Relaxed crystal structures

MgCrAs2 (I-42d), relaxed in PBE:
{"group": "I-42d", "cell": {"a": 5.854, "c": 11.393}, "sites": [["Cr", "4a", 0, 0, 0], ["Mg", "4b", 0, 0, 0.5], ["As", "8d", 0.2062, 0.25, 0.125]]}
